Relaxed point defects in Ba4P2O (Cmce)

Each is one defect in a periodic cell, named by the atoms that it adds and removes. Nearby atoms may have rearranged, and its site needn't be the most stable one. Unless it was free, the lattice is the bulk crystal's, which may come from another functional.

Ba in place of one O atom (Ba33O7P16, charge -2), loosely relaxed in r2SCAN+rVV10:
56
Lattice="7.1271 0 -7.448 -7.1271 0 -7.448 0 16.5539 0" pbc="T T T"
P -0.072 6.142 -14.641
Ba 0.223 13.413 -14.381
Ba -1.604 8.656 -13.169
Ba 1.915 8.657 -12.884
Ba 1.419 0.481 -12.584
Ba 0.119 5.379 -11.542
O 3.414 0.345 -11.182
P 0.054 14.32 -11.206
O -3.499 0.223 -11.087
O 0.024 8.253 -11.139
P -3.366 10.522 -11.006
P 3.744 10.419 -10.936
P -0.202 2.358 -10.731
Ba -0.081 11.177 -10.652
Ba -3.586 2.909 -10.625
Ba 3.584 2.909 -10.449
Ba -1.929 7.899 -9.461
Ba -1.454 16.304 -9.452
Ba -4.771 15.582 -9.305
Ba 1.676 8.03 -9.134
Ba 2.173 16.334 -8.913
Ba -3.556 11.146 -7.895
Ba 3.625 11.252 -7.918
Ba 0.132 2.961 -7.664
P -4.316 2.17 -7.64
P 4.265 14.39 -7.563
P 0.098 10.521 -7.544
O 0.021 0.055 -7.35
P -0.1 6.076 -7.355
O -3.576 8.156 -7.43
O 3.582 8.282 -7.391
P 3.223 2.482 -7.251
P -3.197 14.156 -7.099
Ba -0.055 13.673 -7.034
Ba -3.613 5.314 -6.947
Ba 3.609 5.511 -6.846
Ba -2.259 0.555 -5.997
Ba -1.647 8.544 -5.748
Ba 5.008 0.575 -5.636
Ba 1.944 8.703 -5.409
Ba 1.464 0.392 -5.205
Ba 3.882 13.531 -4.495
Ba 0.018 5.41 -4.278
Ba -4.08 13.284 -4.27
P 0.766 14.048 -4.076
P -0.478 2.32 -3.866
P -3.657 6.024 -3.859
P 3.395 6.041 -3.791
O 0.002 8.208 -3.76
Ba -0.074 11.165 -3.381
Ba -1.686 15.501 -2.943
Ba -1.895 7.929 -1.984
Ba 1.629 7.95 -1.704
Ba -0.152 3.291 -0.817
Ba -0.135 0.064 -0.493
P 0.057 10.447 -0.262

Ba in place of one O atom (Ba33O7P16, charge +3, atomic moments summing to 0.3 μB), relaxed in r2SCAN+rVV10:
56
Lattice="7.1271 0 -7.448 -7.1271 0 -7.448 0 16.5539 0" pbc="T T T"
P -0.02 6.202 -14.629
Ba -1.608 8.809 -13.061
Ba -1.776 0.421 -12.95
Ba 1.932 8.399 -12.873
Ba 1.851 0.146 -12.793
Ba -0.116 5.381 -11.531
P -0.049 14.348 -11.465
P -3.463 6.051 -11.266
O -3.449 0.005 -11.073
P 0.088 2.253 -10.962
O 0.057 8.481 -11.046
P -3.446 10.552 -11.031
P 3.547 10.676 -10.961
Ba 3.389 3.079 -10.734
Ba -3.561 2.991 -10.608
Ba -0.093 11.156 -10.447
Ba -1.749 7.889 -9.296
Ba -1.559 16.301 -9.298
Ba 1.8 7.968 -9.172
Ba -5.297 7.968 -9.143
Ba -5.064 16.236 -9.116
Ba 1.923 16.262 -9.122
Ba -3.271 11.137 -7.999
Ba 0.203 3.004 -7.791
Ba -6.802 3.217 -7.738
Ba 3.27 11.204 -7.749
Ba 6.62 13.632 -7.556
P -3.611 2.293 -7.455
P 3.546 2.282 -7.532
P -6.807 10.611 -7.524
O -3.427 8.403 -7.393
O 3.625 8.559 -7.411
P 0.102 10.599 -7.41
P 3.639 14.402 -7.301
O 0.083 16.489 -7.3
P 0.036 6.073 -7.185
Ba 3.763 5.361 -6.986
P -3.311 14.361 -7.038
Ba -3.257 5.404 -6.88
Ba -0.023 13.733 -6.742
Ba -1.772 0.52 -5.606
Ba -1.658 8.778 -5.514
Ba -5.228 12.436 -5.508
Ba 1.787 0.337 -5.388
Ba 1.948 8.37 -5.443
Ba 3.767 13.671 -4.184
Ba -0.017 5.408 -4.028
P -3.432 6.145 -3.747
O -3.411 0.053 -3.588
O 0.124 8.511 -3.604
P 0.195 2.359 -3.467
Ba -2.877 13.863 -3.547
P 0.168 14.438 -3.541
Ba 0.437 11.179 -3.291
Ba -1.606 0.373 -1.857
Ba -1.752 8.218 -1.838

Ba in place of one O atom (Ba33O7P16, charge -1, atomic moments summing to 0.3 μB), loosely relaxed in r2SCAN+rVV10:
56
Lattice="7.1271 0 -7.448 -7.1271 0 -7.448 0 16.5539 0" pbc="T T T"
P -0.052 6.163 -14.623
Ba 0.209 13.434 -14.35
Ba -1.61 8.642 -13.157
Ba 1.912 8.667 -12.881
Ba 1.424 0.422 -12.612
Ba 3.029 13.284 -11.701
Ba 0.126 5.365 -11.538
O 3.407 0.32 -11.195
P 0.03 14.299 -11.164
O -3.502 0.225 -11.094
O 0.022 8.264 -11.132
P -3.38 10.535 -11.011
P 3.761 10.414 -10.924
P -0.173 2.339 -10.751
Ba -3.582 2.907 -10.614
Ba -0.101 11.15 -10.632
Ba 3.557 2.904 -10.47
Ba -1.459 16.332 -9.452
Ba -1.923 7.897 -9.448
Ba -4.766 15.569 -9.312
Ba -5.493 7.962 -9.153
Ba 1.683 8.008 -9.138
Ba 2.174 16.331 -8.91
Ba -3.559 11.157 -7.916
Ba 3.646 11.233 -7.926
Ba 0.144 2.966 -7.684
P -4.338 2.166 -7.644
P 4.284 14.39 -7.595
P 0.119 10.533 -7.548
O -3.574 8.203 -7.429
O 3.586 8.288 -7.394
O 0.02 0.064 -7.35
P 3.229 2.477 -7.27
P -0.105 6.074 -7.339
P -3.199 14.192 -7.061
Ba -0.064 13.682 -7.048
Ba -3.622 5.313 -6.947
Ba 3.612 5.504 -6.849
Ba -2.255 0.586 -6
Ba -1.641 8.553 -5.747
Ba 5.009 0.578 -5.643
Ba 1.942 8.696 -5.411
Ba 1.467 0.394 -5.208
Ba 3.887 13.541 -4.54
Ba 0.016 5.393 -4.274
P 0.78 14.03 -4.083
P -3.649 6.025 -3.864
P -0.484 2.291 -3.812
P 3.392 6.045 -3.791
O 0.006 8.214 -3.758
Ba -0.057 11.153 -3.366
Ba -1.689 15.491 -2.968
Ba -1.887 7.917 -1.983
Ba -0.169 3.315 -0.774
Ba -0.139 0.084 -0.524
P 0.027 10.462 -0.261

Ba in place of one P atom (Ba33O8P15, charge +1), relaxed in r2SCAN+rVV10:
56
Lattice="7.1271 0 -7.448 -7.1271 0 -7.448 0 16.5539 0" pbc="T T T"
Ba -0.033 13.583 -14.534
Ba -1.59 8.591 -13.223
Ba 1.62 0.264 -12.893
Ba 0.425 5.445 -12.004
P 0.063 14.37 -11.353
O 0.099 8.042 -11.286
O 3.532 0.154 -11.163
P -3.444 10.484 -11.124
P 3.658 10.556 -11.017
Ba 0.16 11.242 -10.782
Ba 3.66 2.904 -10.577
Ba -1.578 4.095 -9.688
Ba -1.831 8.121 -9.524
Ba -1.676 16.344 -9.444
Ba 1.671 7.706 -9.163
Ba -5.397 7.943 -9.199
Ba -5.218 16.114 -9.223
Ba 1.905 16.211 -9.132
Ba -3.622 11.188 -7.968
P -3.511 2.284 -7.894
Ba 3.443 11.162 -7.852
P 0.138 10.449 -7.708
P 3.377 2.184 -7.496
O 3.598 8.168 -7.455
O -3.514 8.35 -7.479
P 3.731 14.29 -7.356
O -0.054 16.267 -7.422
P -0.238 5.952 -7.272
P -3.538 14.315 -7.276
Ba 0.264 2.868 -7.095
Ba 3.901 5.249 -6.966
Ba -3.491 5.399 -6.957
Ba -0.246 13.539 -7.048
Ba -2 0.317 -5.787
Ba 5.22 0.343 -5.798
Ba -1.592 8.628 -5.772
Ba 1.973 8.415 -5.463
Ba -5.119 8.713 -5.462
Ba 1.623 16.335 -5.483
Ba 3.782 13.585 -4.198
Ba -3.514 13.627 -4.103
Ba -0.104 5.454 -4.011
P -3.511 6.038 -3.895
P -0.093 2.208 -3.807
Ba 3.034 2.687 -3.832
P 3.502 5.942 -3.786
P -0.068 14.236 -3.823
O 3.573 16.408 -3.787
O 0.039 8.288 -3.743
Ba 0.085 11.144 -3.312
Ba -1.903 8.096 -2.024
Ba -1.653 16.31 -2.026
Ba 0.265 2.899 -0.578
P 0.15 10.514 -0.161
O 0.047 0.177 -0.072
P -0.047 6.014 -0.065

Ba in place of one P atom (Ba33O8P15, charge +3), relaxed in r2SCAN+rVV10:
56
Lattice="7.1271 0 -7.448 -7.1271 0 -7.448 0 16.5539 0" pbc="T T T"
Ba 1.725 0.416 -12.977
Ba -1.779 8.425 -12.963
Ba 0.37 5.414 -11.648
P 0.194 14.363 -11.442
Ba -2.777 2.638 -11.314
O 0.129 7.993 -11.268
O -3.401 0.088 -11.238
P -3.434 10.464 -11.067
P 3.6 10.558 -11.057
Ba 0.014 11.284 -10.813
Ba 3.786 2.864 -10.647
Ba -5.18 4.134 -9.391
Ba 1.966 8.139 -9.443
Ba -5.155 8.155 -9.445
Ba -1.611 7.878 -9.291
Ba -1.679 16.011 -9.343
Ba -5.188 16.491 -9.251
Ba 1.949 16.199 -9.185
Ba 0.034 2.901 -7.916
Ba -3.298 11.2 -7.932
Ba 3.744 11.151 -7.877
P -3.242 2.272 -7.83
P 0.004 10.51 -7.686
Ba 6.502 2.776 -7.622
P 3.486 2.155 -7.462
O 0.062 16.456 -7.456
P -6.828 5.902 -7.358
P 0.122 6.014 -7.381
O 3.629 8.088 -7.431
O -3.444 8.19 -7.444
P 3.518 14.188 -7.373
P -3.541 14.326 -7.341
Ba -6.785 13.5 -7.179
Ba 3.334 5.399 -7.034
Ba 0.161 13.602 -6.951
Ba -3.282 5.462 -6.845
Ba 5.266 16.155 -5.808
Ba -1.834 0.259 -5.719
Ba -5.339 8.651 -5.73
Ba 1.765 8.663 -5.706
Ba -1.793 8.698 -5.519
Ba 1.685 0.369 -5.426
Ba -0.136 5.469 -4.36
Ba -3.602 13.642 -4.183
Ba 3.384 13.5 -4.127
P 3.655 5.894 -3.869
P -3.447 6.007 -3.807
O 0.051 8.178 -3.779
P 0.172 14.288 -3.81
O -3.524 0.121 -3.732
P -0.105 2.278 -3.469
Ba -0.11 11.177 -3.286
Ba -1.628 16.12 -2.023
Ba -1.581 7.79 -1.74
P -0.021 10.441 -0.2
O 0.021 0.167 -0.035

Ba in place of one P atom (Ba33O8P15, charge +5), relaxed in r2SCAN+rVV10:
56
Lattice="7.1271 0 -7.448 -7.1271 0 -7.448 0 16.5539 0" pbc="T T T"
Ba 0.125 13.492 -14.559
Ba 0.061 5.449 -11.855
O 0.052 7.922 -11.352
P 0.068 14.419 -11.345
O -3.486 0.224 -11.208
O 3.548 0.3 -11.164
P -3.34 10.499 -11.077
Ba -0.026 11.267 -10.828
Ba 3.905 2.816 -10.454
Ba -1.705 7.879 -9.384
Ba 1.811 7.904 -9.412
Ba 1.906 16.061 -9.292
Ba -1.848 16.246 -9.264
Ba 0.609 2.912 -8.187
Ba 3.681 11.098 -8.016
Ba -3.3 11.207 -7.879
P -3.631 2.221 -7.758
O 0.091 0.407 -7.669
Ba -4.181 5.533 -7.718
P -0.017 10.411 -7.706
O -3.598 8.168 -7.586
P 7.02 5.996 -7.503
O 3.6 8.237 -7.547
P 3.664 2.192 -7.446
P 3.567 14.227 -7.338
P -3.585 14.342 -7.339
P 0.203 5.92 -7.242
Ba 0.149 13.426 -7.121
Ba 3.648 5.412 -6.954
Ba -1.824 3.973 -5.877
Ba -5.231 0.2 -5.755
Ba 5.271 16.441 -5.756
Ba -1.732 0.11 -5.682
Ba -1.778 8.281 -5.72
Ba 5.394 8.579 -5.705
Ba -5.325 8.652 -5.695
Ba 1.826 8.697 -5.705
Ba 1.758 0.217 -5.633
P -3.701 5.829 -4.167
Ba -3.621 13.482 -4.233
Ba 3.457 13.471 -4.163
P 0.001 14.301 -4.016
Ba 0.534 5.586 -3.889
P 3.639 6.032 -3.822
O 0.035 8.224 -3.837
P -0.057 2.278 -3.73
P -3.531 10.427 -3.726
Ba 3.333 2.836 -3.5
Ba -0.272 11.185 -3.472
Ba -1.811 7.813 -2.028
Ba 1.809 8.568 -2
Ba -1.737 16.102 -1.97
Ba 1.783 16.212 -1.974
Ba -0.067 2.808 -0.561
P -0.086 10.505 -0.287
O 0.016 0.108 -0.108

Ba in place of one P atom (Ba33O8P15, charge -1), relaxed in r2SCAN+rVV10:
56
Lattice="7.1271 0 -7.448 -7.1271 0 -7.448 0 16.5539 0" pbc="T T T"
Ba 0.127 13.595 -14.581
Ba 1.741 0.303 -13.042
Ba -1.842 8.549 -12.902
Ba 0.268 5.53 -11.841
P -0.096 14.378 -11.399
O 0.136 8.198 -11.254
P -3.185 5.899 -11.212
O -3.331 0.762 -11.073
P -3.535 10.467 -11.074
P 3.573 10.504 -11.032
Ba 3.565 2.98 -10.801
Ba 0.099 11.228 -10.791
Ba -1.431 2.716 -10.707
Ba -5.077 7.945 -9.545
Ba 2.012 7.977 -9.457
Ba -5.232 16.321 -9.294
Ba 1.817 16.319 -9.251
Ba -1.492 7.803 -9.185
Ba -1.795 16.035 -9.191
Ba -3.352 11.149 -7.942
Ba 3.674 11.189 -7.868
P -3.522 2.181 -7.67
P 0.006 10.481 -7.692
P 3.451 2.177 -7.633
P -6.866 6.027 -7.475
O -3.451 8.366 -7.549
Ba -0.006 3.013 -7.434
O 3.635 8.341 -7.446
P -3.68 14.26 -7.333
P 3.522 14.301 -7.293
O 0.028 16.218 -7.347
Ba -3.541 5.275 -7.142
P 0.226 6.088 -7.139
Ba 3.557 5.24 -6.889
Ba 0.218 13.562 -6.933
Ba 5.196 0.014 -5.771
Ba 1.705 8.618 -5.758
Ba -5.345 8.665 -5.798
Ba -1.868 0.233 -5.685
Ba 1.776 0.29 -5.507
Ba -1.832 8.608 -5.504
Ba -3.595 13.62 -4.178
Ba -0.278 5.476 -4.076
Ba 3.597 13.455 -4.121
P -3.459 6.087 -3.979
P 0.157 14.321 -3.8
O -3.585 16.302 -3.785
P -0.35 2.231 -3.692
O 0.046 8.338 -3.719
Ba 0.026 11.18 -3.271
Ba 2.555 3.177 -3.139
Ba -1.73 16.221 -1.986
Ba -1.579 8 -1.701
Ba -0.203 2.911 -0.341
O 0.029 0.039 -0.08
P -0.044 10.495 -0.146

Ba in place of one P atom (Ba33O8P15, charge +2, atomic moments summing to 0.3 μB), relaxed in r2SCAN+rVV10:
56
Lattice="7.1271 0 -7.448 -7.1271 0 -7.448 0 16.5539 0" pbc="T T T"
Ba -0.031 13.582 -14.541
Ba -1.603 8.595 -13.188
Ba 1.643 0.245 -12.926
Ba 0.363 5.431 -11.942
O 0.094 8.024 -11.273
P 0.06 14.371 -11.343
O 3.526 0.201 -11.166
P -3.478 10.487 -11.117
P 3.621 10.555 -11.003
Ba 0.198 11.25 -10.757
Ba 3.614 2.898 -10.608
Ba -1.642 4.103 -9.556
Ba -1.818 8.153 -9.492
Ba -1.668 16.413 -9.445
Ba 1.7 7.727 -9.171
Ba -5.383 7.91 -9.246
Ba -5.227 16.11 -9.241
Ba 1.918 16.171 -9.148
Ba -3.669 11.187 -7.962
P -3.573 2.268 -7.9
Ba 3.457 11.223 -7.831
P 0.157 10.455 -7.678
P 3.436 2.182 -7.523
O -3.533 8.298 -7.468
O 3.623 8.009 -7.419
O -0.028 16.359 -7.428
P -0.238 5.932 -7.32
P -3.523 14.314 -7.309
P 3.757 14.299 -7.319
Ba 0.408 2.811 -7.125
Ba -0.286 13.545 -7.082
Ba 3.955 5.297 -6.972
Ba -3.579 5.433 -6.922
Ba -1.987 0.343 -5.787
Ba 5.239 0.338 -5.796
Ba -1.628 8.636 -5.754
Ba 1.952 8.415 -5.492
Ba -5.164 8.71 -5.486
Ba 1.641 16.226 -5.483
Ba -0.191 5.459 -4.059
Ba -3.487 13.615 -4.132
Ba 3.866 13.581 -4.148
P -3.526 6.055 -3.872
P -0.092 2.196 -3.821
Ba 3.005 2.687 -3.844
P 3.563 5.933 -3.784
O 0.024 8.191 -3.772
P -0.113 14.221 -3.842
O 3.574 16.481 -3.788
Ba 0.123 11.164 -3.356
Ba -1.877 8.166 -1.992
Ba -1.658 16.32 -2.033
Ba 0.24 2.899 -0.593
P 0.129 10.512 -0.192
O 0.052 0.191 -0.091
P 0.011 6.033 -0.017

Ba in place of one P atom (Ba33O8P15, charge +4, atomic moments summing to 0.2 μB), relaxed in r2SCAN+rVV10:
56
Lattice="7.1271 0 -7.448 -7.1271 0 -7.448 0 16.5539 0" pbc="T T T"
Ba 0.138 13.505 -14.559
Ba 0.104 5.387 -11.85
P 0.072 14.377 -11.379
O 0.059 7.917 -11.341
O -3.503 0.211 -11.208
P -3.339 10.506 -11.089
Ba -3.645 2.838 -10.903
Ba -0.032 11.253 -10.832
Ba 3.763 2.776 -10.537
Ba -1.681 7.856 -9.369
Ba 1.836 7.907 -9.436
Ba 1.897 16.052 -9.306
Ba -1.813 16.203 -9.315
Ba 0.458 2.865 -8.277
Ba 3.693 11.109 -7.999
Ba -3.278 11.217 -7.884
O 0.079 0.33 -7.661
P -3.559 2.238 -7.721
Ba -4.157 5.524 -7.689
P -0.016 10.427 -7.708
O -3.588 8.169 -7.58
P 3.621 2.19 -7.525
P 7.047 6.005 -7.504
O 3.598 8.226 -7.539
P -3.596 14.337 -7.354
P 0.213 5.925 -7.258
P 3.568 14.226 -7.339
Ba 0.188 13.456 -7.104
Ba 3.587 5.383 -6.964
Ba -1.764 3.994 -5.83
Ba -1.749 0.064 -5.704
Ba -5.295 0.319 -5.695
Ba -1.781 8.283 -5.702
Ba 5.381 8.536 -5.68
Ba -5.339 8.652 -5.707
Ba 1.807 8.687 -5.721
Ba 5.27 16.482 -5.748
Ba 1.74 0.309 -5.624
Ba -3.657 13.526 -4.252
P -3.653 5.865 -4.163
Ba 3.445 13.501 -4.17
P 0.041 14.302 -4.005
Ba 0.546 5.572 -3.843
P 3.633 6.036 -3.821
O 0.041 8.235 -3.825
O -3.555 0.182 -3.744
P -0.076 2.284 -3.697
P -3.535 10.441 -3.725
Ba -0.282 11.198 -3.465
Ba -1.789 7.828 -2
Ba 1.836 8.579 -2.008
Ba -1.722 16.099 -1.978
Ba 1.797 16.254 -1.942
Ba -0.154 2.829 -0.551
P -0.094 10.5 -0.282
O 0.013 0.133 -0.1
